Relaxed surfaces of In23MnAs8Se23Br (Cm)

Miller indices refer to the conventional cell with roughly a = 14.4 Å, b = 16.6 Å, c = 13.8 Å, beta = 100.0°. A slab's termination, or an adsorbate's site, needn't be the most stable one. Unless it was free, the lattice is the bulk crystal's, which may come from another functional.

A (001) slab (16 As, 2 Br, 46 In, 2 Mn and 46 Se atoms), relaxed in r2SCAN+rVV10 with the first 38 atoms held:
112
Lattice="11.0009 0 0 -3.0296 21.7922 0 0 0 27.9658" pbc="T T F"
As 10.197 2.244 11.433
As 6.963 5.008 11.4
As 4.001 7.586 11.4
As 0.819 10.409 11.433
As 8.682 13.14 11.433
As 5.448 15.904 11.4
As 2.486 18.482 11.4
As -0.696 21.305 11.433
Se 6.312 0.943 11.581
Se 0.065 6.382 11.581
Se 7.935 9.114 11.583
Se 4.797 11.84 11.581
Se -1.45 17.278 11.581
Se 6.42 20.01 11.583
In 6.998 4.874 14.016
In 3.864 7.602 14.016
In 5.483 15.77 14.016
In 2.349 18.498 14.016
In 10.122 2.151 14.062
In 0.737 10.322 14.062
In 8.608 13.047 14.062
In -0.778 21.218 14.062
Se 8.512 0.305 14.673
Se 1.703 1.956 14.73
Se 5.381 3.04 14.669
Se 9.572 4.677 14.735
Se 2.27 5.748 14.669
Se 6.446 7.404 14.713
Se -0.87 8.473 14.673
Se 3.314 10.125 14.735
Se 6.997 11.202 14.673
Se 0.188 12.852 14.73
Se 3.866 13.936 14.669
Se 8.057 15.573 14.735
Se 0.755 16.645 14.669
Se 4.931 18.301 14.713
Se -2.384 19.369 14.673
Se 1.799 21.021 14.735
In 6.34 7.291 6.413
In 1.505 1.662 7.819
Se 7.85 2.549 7.838
In 9.354 4.503 7.835
Se 1.494 8.095 7.837
In 3.159 9.92 7.841
Se 9.428 10.701 7.816
In -0.051 12.645 7.816
In 7.737 15.468 7.818
In 1.747 20.645 7.813
Se 7.777 21.673 7.821
Se 4.067 1.49 7.942
Br 4.73 5.399 7.876
Se 6.401 13.387 7.853
Se -0.58 15.155 7.947
Br 3.144 16.256 7.902
Se -0.168 19.088 7.853
Se 0.981 4.223 7.962
Se 8.91 6.991 7.967
Se 5.688 9.779 7.968
Se 2.553 12.475 7.964
Se 7.406 17.924 7.958
Se 4.22 20.731 7.962
Mn 4.712 5.413 10.335
Mn 3.192 16.301 10.287
In 7.82 2.752 10.43
In 1.658 8.134 10.431
In 9.462 10.875 10.405
In 6.31 13.663 10.426
In 0.139 19.017 10.426
In 7.943 21.755 10.407
In 7.124 17.686 10.518
In 4.025 20.382 10.519
In 3.942 1.392 10.641
In 8.638 6.789 10.575
In 5.531 9.497 10.577
In 0.863 4.08 10.68
In 2.407 12.329 10.689
In -0.66 14.992 10.654
Se 3.261 3.721 11.557
Se 1.724 14.639 11.591
In 8.751 0.559 17.237
In 5.676 3.002 17.209
In 2.118 6.082 17.204
In -0.749 8.722 17.232
In 7.209 11.386 17.232
In 4.188 13.897 17.21
In 0.872 16.774 17.182
In -2.39 19.651 17.221
In 6.274 7.235 17.336
In 4.755 18.004 17.29
In 1.537 20.776 17.319
In 1.441 1.693 17.357
In 9.285 4.393 17.369
In 3.059 9.838 17.369
In -0.048 12.559 17.365
In 7.837 15.274 17.359
As 4.591 5.341 17.938
Se 3.906 1.325 18.288
Se 0.748 4.078 18.273
Se 8.667 6.802 18.275
Se 5.53 9.548 18.277
Se 2.419 12.238 18.276
Se -0.704 14.959 18.285
Se 7.16 17.679 18.281
Se 3.994 20.363 18.266
As 3.189 16.222 18.36
As 0.021 18.964 18.406
As 7.83 2.624 18.591
As 1.475 8.182 18.583
As 9.425 10.843 18.56
As 6.369 13.522 18.579
As 7.91 21.75 18.579
In 2.316 18.379 19.927

A (001) slab (16 As, 2 Br, 46 In, 2 Mn and 46 Se atoms), relaxed in r2SCAN+rVV10 with the first 56 atoms held:
112
Lattice="11.0009 0 0 -3.0296 21.7922 0 0 0 25.5489" pbc="T T F"
In 7.851 2.77 10.407
Mn 4.679 5.374 10.423
In 1.663 8.158 10.407
In 9.48 10.889 10.369
In 6.336 13.667 10.407
Mn 3.164 16.27 10.423
In 0.148 19.054 10.407
In 7.965 21.785 10.369
In 3.928 1.367 10.565
In 0.813 4.079 10.565
In 8.659 6.781 10.607
In 5.524 9.51 10.607
In 2.413 12.263 10.565
In -0.702 14.975 10.565
In 7.144 17.677 10.607
In 4.01 20.406 10.607
As 10.197 2.244 11.433
As 6.963 5.008 11.4
As 4.001 7.586 11.4
As 0.819 10.409 11.433
As 8.682 13.14 11.433
As 5.448 15.904 11.4
As 2.486 18.482 11.4
As -0.696 21.305 11.433
Se 3.202 3.678 11.533
Se 1.687 14.574 11.533
Se 6.312 0.943 11.581
Se 0.065 6.382 11.581
Se 7.935 9.114 11.583
Se 4.797 11.84 11.581
Se -1.45 17.278 11.581
Se 6.42 20.01 11.583
In 6.998 4.874 14.016
In 3.864 7.602 14.016
In 5.483 15.77 14.016
In 2.349 18.498 14.016
In 10.122 2.151 14.062
In 0.737 10.322 14.062
In 8.608 13.047 14.062
In -0.778 21.218 14.062
Se 8.512 0.305 14.673
Se 1.703 1.956 14.73
Se 5.381 3.04 14.669
Se 9.572 4.677 14.735
Se 2.27 5.748 14.669
Se 6.446 7.404 14.713
Se -0.87 8.473 14.673
Se 3.314 10.125 14.735
Se 6.997 11.202 14.673
Se 0.188 12.852 14.73
Se 3.866 13.936 14.669
Se 8.057 15.573 14.735
Se 0.755 16.645 14.669
Se 4.931 18.301 14.713
Se -2.384 19.369 14.673
Se 1.799 21.021 14.735
In 6.301 7.233 6.449
In 4.786 18.129 6.449
In 1.47 1.688 7.739
In -0.045 12.584 7.739
Se 7.838 2.535 7.805
In 9.31 4.509 7.784
Se 1.419 8.123 7.806
In 3.186 9.839 7.783
Se 9.335 10.733 7.774
Se 6.323 13.431 7.805
In 7.796 15.405 7.784
Se -0.096 19.019 7.806
In 1.671 20.735 7.783
Se 7.82 21.629 7.774
Se 4.06 1.524 7.851
Se 0.952 4.233 7.851
Br 4.671 5.382 7.942
Se 2.546 12.421 7.851
Se -0.563 15.129 7.851
Br 3.156 16.278 7.942
Se 8.892 6.984 7.967
Se 5.695 9.767 7.966
Se 7.377 17.88 7.967
Se 4.18 20.663 7.966
In 8.74 0.495 17.242
In 5.711 2.968 17.21
In 2.153 6.066 17.21
In -0.713 8.725 17.242
In 7.225 11.391 17.242
In 4.197 13.864 17.21
In 0.638 16.962 17.21
In -2.228 19.621 17.242
In 6.291 7.226 17.348
In 4.776 18.122 17.348
In 1.457 1.674 17.377
In 9.307 4.385 17.381
In 3.061 9.822 17.381
In -0.058 12.57 17.377
In 7.792 15.281 17.381
In 1.547 20.718 17.381
As 4.627 5.315 17.929
As 3.112 16.211 17.929
Se 3.927 1.325 18.264
Se 0.771 4.072 18.264
Se 8.69 6.803 18.261
Se 5.541 9.544 18.261
Se 2.412 12.221 18.264
Se -0.744 14.968 18.264
Se 7.175 17.699 18.261
Se 4.027 20.44 18.261
As 7.87 2.607 18.587
As 1.499 8.155 18.587
As 9.433 10.835 18.557
As 6.355 13.503 18.587
As -0.016 19.051 18.587
As 7.918 21.731 18.557

A (110) slab (16 As, 2 Br, 46 In, 2 Mn and 46 Se atoms), relaxed in r2SCAN+rVV10 with the first 77 atoms held:
112
Lattice="11.0009 0 0 -1.5852 13.747 0 0 0 37.8121" pbc="T T F"
As 9.993 3.246 11.528
Se 3.861 10.278 11.492
Br 6.212 13.459 11.527
In 3.842 2.542 12.559
In 8.569 9.218 12.601
In -0.189 12.97 12.662
Se 6.231 3.553 12.828
Se 2.379 13.676 12.764
As -0.103 10.353 12.902
Se 8.411 6.747 13.045
In -0.12 2.558 13.877
In 4.611 9.545 13.906
In 2.151 6.262 14.007
Se 4.732 6.951 14.112
Se 6.988 10.639 14.19
Se 10.727 0.066 14.347
As 2.226 3.645 14.262
In 6.957 2.901 15.247
In 0.679 9.585 15.279
In 2.927 13.328 15.352
Se 7.082 0.288 15.455
Se 9.342 3.964 15.532
As 3.018 10.708 15.597
Se 0.54 7.113 15.755
In 3.023 2.889 16.635
In 7.743 9.912 16.607
In 5.281 6.623 16.708
Se 7.859 7.317 16.814
Se -0.882 11.004 16.896
As 5.363 4.007 16.97
Se 2.901 0.407 17.108
In 10.069 3.307 17.97
In 3.799 9.945 17.971
In 6.044 13.689 18.04
Se 10.213 0.672 18.077
Se 1.478 4.327 18.233
As 6.139 11.073 18.288
Se 3.675 7.474 18.46
In 6.207 3.287 19.337
In -0.121 10.237 19.297
In 8.408 6.938 19.41
Se -0.01 7.655 19.513
Se 2.24 11.364 19.59
Se 6.093 0.8 19.842
As 8.546 4.348 19.772
In 10.975 0.181 20.53
In 2.202 3.668 20.675
In 6.904 10.295 20.658
Se 2.423 1.043 20.848
Se 4.61 4.687 20.942
As 9.273 11.376 21.006
Se 6.815 7.832 21.161
In 2.994 10.633 22.002
Mn 9.223 3.672 22.094
In 0.541 7.299 22.114
Se 3.116 8.039 22.214
Br 9.312 1.155 22.328
As 0.507 4.689 22.328
Se 5.376 11.722 22.292
In 5.357 3.985 23.359
In -0.917 10.662 23.401
In 2.911 0.667 23.462
Se 5.479 1.372 23.564
Se 7.746 4.997 23.629
As 1.412 11.796 23.702
Se 9.926 8.19 23.845
In 1.395 4.001 24.677
In 6.126 10.988 24.706
In 3.666 7.706 24.807
Se 6.247 8.394 24.912
Se 8.503 12.082 24.99
Se 1.241 1.509 25.148
As 3.741 5.088 25.062
In 8.472 4.344 26.047
In 2.194 11.028 26.079
In 6.027 1.024 26.152
Se 8.597 1.732 26.255
Se 7.042 13.192 7.397
Se 0.163 2.937 7.463
In 8.883 1.983 7.891
Se 0.894 9.656 8.676
As 6.603 2.686 8.834
Se 9.412 6.197 8.828
In 9.604 8.739 9.027
In 7.002 5.157 9.237
Se 4.842 6.497 9.553
In 7.946 12.707 9.665
In 0.88 2.436 9.872
Se 3.315 3.095 10.133
Se -0.623 13.447 10.117
In 5.551 8.758 10.203
As 7.753 10.078 10.192
Mn 7.637 2.262 11.143
In 1.45 9.216 11.149
In 10.143 5.805 11.438
Se 1.651 6.616 11.43
As 4.559 12.167 26.439
Se -0.182 5.42 26.453
Se 2.082 8.53 26.548
In 5.007 4.277 27.222
In 7.109 8.174 27.436
In 9.489 11.337 27.44
Se 9.556 8.769 27.57
Se 0.767 12.419 27.7
Se 4.565 1.952 28.019
As 7.173 5.549 28.027
In 5.94 11.387 28.501
In 9.5 1.038 28.611
In 9.682 4.809 28.773
Se 5.384 9.017 29.127
As 8.073 12.402 29.502
Se 10.348 2.865 30.188

A (112) slab (16 As, 2 Br, 46 In, 2 Mn and 46 Se atoms, net moment 1.5 μB), relaxed in r2SCAN+rVV10 with the first 67 atoms held:
112
Lattice="11.0009 0 0 -1.4445 27.2624 0 0 0 29.6869" pbc="T T F"
As 3.18 11.515 11.49
In 9.55 27.255 11.461
In 4.784 13.555 11.596
In 7.068 20.223 11.613
Br 4.767 5.978 12.06
In 8.721 14.806 12.148
Se 9.642 19.693 12.137
As 0.889 26.308 12.142
In 3.928 1.085 12.317
Se 7.16 12.659 12.285
In 6.431 7.996 12.385
Se 2.34 20.654 12.616
As 0.058 13.87 12.844
In 7.851 2.38 12.881
Se 8.88 7.219 12.874
Se 6.312 0.211 12.986
In 1.651 15.919 12.954
In 3.934 22.587 12.976
Se 1.549 8.164 13.295
As 10.197 1.412 13.507
In 5.61 17.152 13.491
Se 6.517 22.067 13.481
Se 4.029 15.027 13.647
In 0.813 3.434 13.673
In 3.085 10.115 13.715
Se -0.799 23.012 13.981
Mn 4.679 4.627 14.196
As 7.939 16.221 14.207
Se 3.202 2.603 14.31
Se 5.669 9.64 14.271
In 9.521 18.278 14.322
In 0.807 24.919 14.375
Se 9.358 10.57 14.652
As 6.963 3.821 14.86
In 2.43 19.55 14.875
Se 3.384 24.412 14.86
Se 0.902 17.384 15.008
In 8.659 5.754 15.059
In -0.032 12.465 15.069
Se 7.067 25.375 15.345
As 4.799 18.614 15.519
In 1.663 7.047 15.574
Se 2.538 11.952 15.566
In 10.122 0.017 15.737
Se 0.065 4.921 15.704
In 6.405 20.663 15.658
As 4.001 6.055 16.149
Se 6.182 12.965 16.066
In -0.675 21.892 16.237
Se 0.258 26.776 16.219
In 5.524 8.118 16.423
In 7.853 14.815 16.427
Se 8.766 19.743 16.373
Se 5.381 0.483 16.708
In 9.48 9.431 16.907
Se -0.581 14.303 16.923
As 1.665 20.952 16.936
In 3.269 22.992 17.042
In 6.998 2.398 17.058
Se 7.935 7.287 17.071
Br 3.253 15.415 17.506
Se 9.572 1.868 17.583
As 0.819 8.483 17.588
In 7.206 24.244 17.594
Se 5.645 22.097 17.731
In 2.413 10.523 17.763
In 4.916 17.434 17.831
Se 3.86 11.149 7.411
In 5.569 12.841 8.018
Se 8.031 12.764 8.184
Se 0.659 13.502 8.499
Se 10.654 1.213 9.251
Se 4.813 15.046 9.367
In 2.22 15.164 9.367
In 4.449 10.116 9.711
Se 8.707 15.842 9.768
As 6.604 8.787 9.89
In 1.56 2.651 10.032
Se 4.016 2.567 10.141
In 7.96 11.079 10.206
Se 7.58 3.606 10.605
Se 10.288 10.166 10.696
Se 1.769 17.386 10.711
In -0.873 17.607 10.727
In 0.699 12.256 10.809
Se 5.508 18.226 11.217
Se 0.879 4.871 11.397
In 9.315 5.158 11.377
Se 7.35 16.658 18.268
Se 4.834 9.706 18.383
In 6.453 11.867 18.386
As 9.467 23.09 18.426
In -0.054 25.22 18.353
In 4.408 26.24 18.633
In 1.711 19.205 18.82
In 10.199 12.619 19.006
Se 2.488 24.481 19.033
As 8.64 10.596 19.157
Se -0.399 18.013 19.342
In 8.184 27.196 19.41
Se 1.715 12.127 19.674
Mn 3.403 13.967 19.69
Se 4.062 18.894 19.825
As 6.412 25.427 19.95
Se -0.452 27.039 20.174
In 7.122 15.114 20.49
As 5.55 13.08 20.578
In 0.507 15.998 20.578
Se 9.598 14.304 21.008
In 4.291 16.785 21.555
As 2.503 15.04 21.852
Se 6.686 17.095 22.124
